Computed properties of Li2CrOF5 (Cm)

This crystal was built from Li2MoOF5 (Cm; itself a constructed crystal) by replacing Mo by Cr.

How was it computed?
r2SCAN: meta-GGA DFT (our DFT code), gave the structure
HSE06: hybrid DFT (our DFT code), relaxed for itself

Computing times, on virtual CPUs of a shared AMD EPYC server
Method | k-points | One run
r2SCAN (our DFT code) | 8×8×7 | 3.6 min on 1 CPU
r2SCAN (our DFT code, second run) | 8×8×7 | 1.9 min on 1 CPU
MVS (VASP) | 8×8×7 | not given
revPBE0 (VASP) | 4×4×4 | not given
HSE06 (our DFT code) | 8×8×7 | 1.9 min on 8 CPUs
One run is the wall time to compute the 9-atom cell from scratch, at fixed geometry with those k-points, plus any analysis of its bands, orbitals and charges, which differs between methods.

The cell's proportions changed by 39% as it relaxed. Bulk Li2CrOF5 was computed with parallel spins. At its relaxed geometry under PBEsol, the lower of two antiparallel starts ends within 15 meV per magnetic atom, so the true order is left open.

What does the calculation predict?
Property | r2SCAN | HSE06
Band gap (eV) | 2.03 | 4.34
Formation energy (eV/atom) | −2.762 | −2.597
Spin moment per atom (μB) | 0.11 | 0.11
Volume per atom (Å³) | 11.10 | 11.41

In r2SCAN the valence edge is mainly Cr d and F p; the conduction edge is mainly Cr d and O p. PBEsol+DMFT in the program w2dynamics has no result, as its self-consistent loop didn't settle.

What is known of its stability?
At 0 K, r2SCAN finds no imaginary vibration at the zone centre.

Where are the atoms?
The crystal is monoclinic (Cm). Its primitive cell in JSON:
{"lattice_angstrom": [[2.4675, -4.4274, -0.382], [2.4675, 4.4274, -0.382], [-0.7327, 0.0, 4.6871]], "species": ["Li", "Li", "O", "F", "F", "F", "F", "F", "Cr"], "fractional": [[0.7655, 0.0922, 0.093], [0.0922, 0.7655, 0.093], [0.3028, 0.3028, 0.6545], [0.7712, 0.7712, 0.2217], [0.8989, 0.6082, 0.6835], [0.6082, 0.8989, 0.6835], [0.1761, 0.473, 0.2043], [0.473, 0.1761, 0.2043], [0.5172, 0.5172, 0.4806]]}